Relaxed structures: FeBi2F8

Films of FeBi2F8 were cut with (001), (100) or (110) faces. Each has the bulk's composition, and bare surfaces. Indices refer to the conventional cell of the ordered crystal (C2/m). The in-plane lattice was held at the bulk's, and all atoms relaxed.

The (001) surface of FeBi2F8 (C2/m), 8.8 Å film, spin-polarized, relaxed in HSE06:
22
Lattice="6.1936 -0.0224 0 -1.8174 5.921 0 0 0 20.5862" pbc="T T F"
Bi 0.129 4.477 6.656
F 3.403 0.161 6.847
F 5.209 2.595 6.847
F -1.619 5.774 6.828
F 1.806 3.233 7.451
Fe 5.019 0.849 7.897
F -0.001 4.573 8.75
F 3.659 1.858 9.06
F 0.452 1.385 9.243
F 3.182 5.064 9.243
Bi 2.048 3.053 9.668
Bi -1.365 5.586 10.918
F 2.048 1.333 11.343
F 3.695 3.552 11.343
F 5.035 0.837 11.526
F 0.684 4.066 11.836
Fe 3.675 1.846 12.689
F -1.123 5.406 13.135
F 3.485 0.101 13.739
F 5.29 2.534 13.739
F 2.302 2.865 13.759
Bi 0.553 4.162 13.93

The (001) surface of FeBi2F8 (C2/m), 8.8 Å film, spin-polarized, relaxed in PBEsol:
22
Lattice="6.1341 -0.0001 0 -1.7788 5.8705 0 0 0 20.5862" pbc="T T F"
Bi 0.15 4.439 6.689
F -1.61 5.745 6.846
F 3.387 0.189 6.86
F 5.157 2.574 6.86
F 1.827 3.196 7.45
Fe 4.965 0.867 7.917
F 0.025 4.532 8.825
F 3.661 1.835 9.08
F 0.444 1.376 9.228
F 3.167 5.047 9.228
Bi 2.024 3.049 9.693
Bi -1.317 5.528 10.893
F 2.042 1.331 11.358
F 3.674 3.53 11.358
F 4.959 0.872 11.506
F 0.682 4.045 11.761
Fe 3.655 1.839 12.669
F -1.12 5.382 13.136
F 3.463 0.132 13.726
F 5.233 2.518 13.726
F 2.317 2.832 13.74
Bi 0.557 4.138 13.897

The (001) surface of FeBi2F8 (C2/m), 8.8 Å film, spin-polarized, relaxed in r2SCAN:
22
Lattice="6.1482 -0.006 0 -1.7886 5.8823 0 0 0 20.5862" pbc="T T F"
Bi 0.135 4.455 6.653
F -1.617 5.755 6.844
F 3.348 0.2 6.901
F 5.139 2.614 6.901
F 1.81 3.212 7.449
Fe 4.972 0.866 7.934
F 0.005 4.552 8.764
F 3.648 1.849 9.104
F 0.458 1.374 9.227
F 3.177 5.039 9.227
Bi 2.017 3.059 9.683
Bi -1.317 5.532 10.904
F 2.031 1.334 11.359
F 3.671 3.546 11.359
F 4.989 0.854 11.482
F 0.696 4.039 11.822
Fe 3.665 1.836 12.652
F -1.11 5.379 13.137
F 3.499 0.088 13.685
F 5.29 2.502 13.685
F 2.317 2.836 13.742
Bi 0.565 4.136 13.933

The (001) surface of FeBi2F8 (C2/m), 8.8 Å film, spin-polarized, relaxed in r2SCAN+rVV10:
22
Lattice="6.1156 -0.0075 0 -1.7806 5.8507 0 0 0 20.5862" pbc="T T F"
Bi 0.125 4.437 6.655
F -1.623 5.734 6.843
F 3.301 0.227 6.926
F 5.075 2.618 6.926
F 1.798 3.196 7.454
Fe 4.936 0.868 7.951
F -0.004 4.533 8.769
F 3.628 1.838 9.136
F 0.462 1.362 9.22
F 3.166 5.006 9.22
Bi 1.992 3.052 9.689
Bi -1.298 5.492 10.897
F 2.013 1.332 11.366
F 3.644 3.531 11.366
F 4.963 0.848 11.45
F 0.699 4.011 11.817
Fe 3.655 1.818 12.635
F -1.103 5.348 13.133
F 3.516 0.068 13.66
F 5.29 2.459 13.66
F 2.318 2.81 13.743
Bi 0.569 4.107 13.931

The (100) surface of FeBi2F8 (C2/m), 9.3 Å film, spin-polarized, relaxed in HSE06:
22
Lattice="4.7773 0 0 0 7.3447 0 0 0 20.9522" pbc="T T F"
F 0.712 3.672 6.547
Bi 2.779 0 6.675
F 0.091 0 7.037
F 3.005 2.023 7.233
F 3.005 5.321 7.233
Fe 1.904 3.672 7.913
F 2.441 0 8.754
F 0.833 2.295 9.533
F 0.833 5.05 9.533
F 3.17 3.672 9.567
Bi 0.272 0 9.951
Bi 4.653 3.672 11.001
F 1.755 0 11.386
F 4.091 1.377 11.419
F 4.091 5.968 11.419
F 2.484 3.672 12.198
Fe 3.02 0 13.039
F 1.919 1.649 13.719
F 1.919 5.696 13.719
F 0.056 3.672 13.915
Bi 2.145 3.672 14.277
F 4.213 0 14.405

The (100) surface of FeBi2F8 (C2/m), 9.3 Å film, spin-polarized, relaxed in PBEsol:
22
Lattice="4.6596 0 0 0 7.3097 0 0 0 20.9522" pbc="T T F"
Bi 2.641 0 6.705
F 0.428 3.655 6.759
F 0.167 0 7.19
F 2.704 2.082 7.186
F 2.704 5.228 7.186
Fe 1.724 3.655 7.988
F 2.569 0 8.876
F 0.823 2.272 9.496
F 3.084 3.655 9.471
F 0.823 5.037 9.496
Bi 0.31 0 9.912
Bi 4.493 3.655 11.04
F 1.719 0 11.481
F 3.98 1.382 11.457
F 3.98 5.927 11.457
F 2.234 3.655 12.076
Fe 3.079 0 12.964
F 2.099 1.573 13.766
F 4.636 3.655 13.762
F 2.099 5.737 13.766
F 4.375 0 14.194
Bi 2.162 3.655 14.248

The (100) surface of FeBi2F8 (C2/m), 9.3 Å film, spin-polarized, relaxed in r2SCAN:
22
Lattice="4.6812 0 0 0 7.3169 0 0 0 20.9522" pbc="T T F"
F 0.687 3.658 6.571
Bi 2.678 0 6.693
F 0.147 0 7.085
F 2.936 2.018 7.283
F 2.936 5.299 7.283
Fe 1.837 3.658 7.967
F 2.392 0 8.799
F 0.828 2.267 9.496
F 0.828 5.05 9.496
F 3.106 3.658 9.572
Bi 0.231 0 9.923
Bi 4.594 3.658 11.029
F 1.72 0 11.38
F 3.997 1.391 11.456
F 3.997 5.926 11.456
F 2.433 3.658 12.154
Fe 2.988 0 12.985
F 1.889 1.64 13.669
F 1.889 5.676 13.669
F 4.679 3.658 13.867
Bi 2.148 3.658 14.26
F 4.138 0 14.381

The (100) surface of FeBi2F8 (C2/m), 9.3 Å film, spin-polarized, relaxed in r2SCAN+rVV10:
22
Lattice="4.6385 0 0 0 7.2756 0 0 0 20.9522" pbc="T T F"
F 0.713 3.638 6.575
Bi 2.634 0 6.701
F 0.185 0 7.087
F 2.952 1.996 7.318
F 2.952 5.279 7.318
Fe 1.834 3.638 7.992
F 2.356 0 8.81
F 0.835 2.248 9.497
F 0.835 5.028 9.497
F 3.095 3.638 9.588
Bi 0.201 0 9.902
Bi 4.58 3.638 11.05
F 1.686 0 11.365
F 3.946 1.39 11.455
F 3.946 5.886 11.455
F 2.425 3.638 12.142
Fe 2.947 0 12.96
F 1.829 1.642 13.634
F 1.829 5.634 13.634
F 4.596 3.638 13.865
Bi 2.147 3.638 14.251
F 4.068 0 14.378

The (110) surface of FeBi2F8 (C2/m), 11.5 Å film, spin-polarized, relaxed in HSE06:
22
Lattice="4.7774 -0.0266 0 -1.6753 5.9631 0 0 0 23.4972" pbc="T T F"
F 0.635 1.071 6.138
F 0.929 4.826 7.01
Bi 3.546 0.841 7.074
F 3.106 5.631 8.312
F 3.915 2.566 8.539
Fe -0.056 4.534 8.809
F 2.388 0.53 9.141
F 1.485 3.532 9.625
Bi 2.669 2.164 10.749
F -0.857 4.322 10.776
F 0.603 1.517 11.287
F 2.67 0.166 12.211
F 2.455 3.324 12.721
Bi -1.071 5.482 12.749
F 0.112 4.114 13.872
F 0.885 1.154 14.356
Fe 1.654 3.113 14.688
F 2.461 5.053 14.958
F 3.269 1.988 15.185
Bi 4.504 0.815 16.423
F 0.669 2.821 16.487
F 2.638 0.612 17.36

The (110) surface of FeBi2F8 (C2/m), 11.5 Å film, spin-polarized, relaxed in PBEsol:
22
Lattice="4.6596 0.0001 0 -1.6009 5.9216 0 0 0 23.4972" pbc="T T F"
F 0.813 1.195 6.367
F 0.914 4.805 7.007
Bi 3.458 0.874 7.105
F 3.057 5.524 8.341
F 3.837 2.564 8.61
Fe 0 4.498 8.809
F 2.344 0.535 9.118
F 1.488 3.537 9.615
Bi 2.702 2.16 10.762
F -0.797 4.261 10.775
F 0.513 1.505 11.281
F 2.689 0.187 12.216
F 2.398 3.353 12.722
Bi -1.101 5.454 12.736
F 0.113 4.077 13.882
F 0.858 1.157 14.379
Fe 1.601 3.116 14.689
F 2.424 5.05 14.887
F 3.204 2.089 15.156
Bi 4.403 0.819 16.392
F 0.687 2.808 16.49
F 2.389 0.497 17.13

The (110) surface of FeBi2F8 (C2/m), 11.5 Å film, spin-polarized, relaxed in r2SCAN:
22
Lattice="4.6812 -0.004 0 -1.6134 5.9327 0 0 0 23.4972" pbc="T T F"
F 0.825 1.176 6.389
F 0.934 4.818 7.01
Bi 3.486 0.878 7.102
F 3.046 5.566 8.369
F 3.87 2.564 8.597
Fe -0.011 4.519 8.813
F 2.331 0.564 9.1
F 1.507 3.552 9.623
Bi 2.691 2.166 10.757
F -0.793 4.277 10.785
F 0.552 1.526 11.28
F 2.663 0.167 12.217
F 2.395 3.348 12.712
Bi -1.089 5.459 12.74
F 0.095 4.073 13.874
F 0.884 1.128 14.397
Fe 1.613 3.106 14.684
F 2.414 5.057 14.9
F 3.238 2.055 15.128
Bi 4.41 0.81 16.395
F 0.668 2.807 16.487
F 2.391 0.516 17.108

The (110) surface of FeBi2F8 (C2/m), 11.5 Å film, spin-polarized, relaxed in r2SCAN+rVV10:
22
Lattice="4.6383 0.007 0 -1.5848 5.9061 0 0 0 23.4972" pbc="T T F"
F 0.909 1.244 6.51
F 0.94 4.816 7.013
Bi 3.458 0.904 7.122
F 3.021 5.547 8.4
F 3.85 2.568 8.623
Fe 0.012 4.509 8.819
F 2.306 0.588 9.088
F 1.523 3.559 9.632
Bi 2.699 2.165 10.765
F -0.757 4.251 10.796
F 0.536 1.526 11.276
F 2.654 0.167 12.222
F 2.362 3.349 12.702
Bi -1.093 5.435 12.732
F 0.082 4.04 13.865
F 0.884 1.106 14.41
Fe 1.593 3.09 14.679
F 2.393 5.038 14.875
F 3.223 2.06 15.097
Bi 4.371 0.796 16.375
F 0.665 2.783 16.484
F 2.281 0.449 16.987
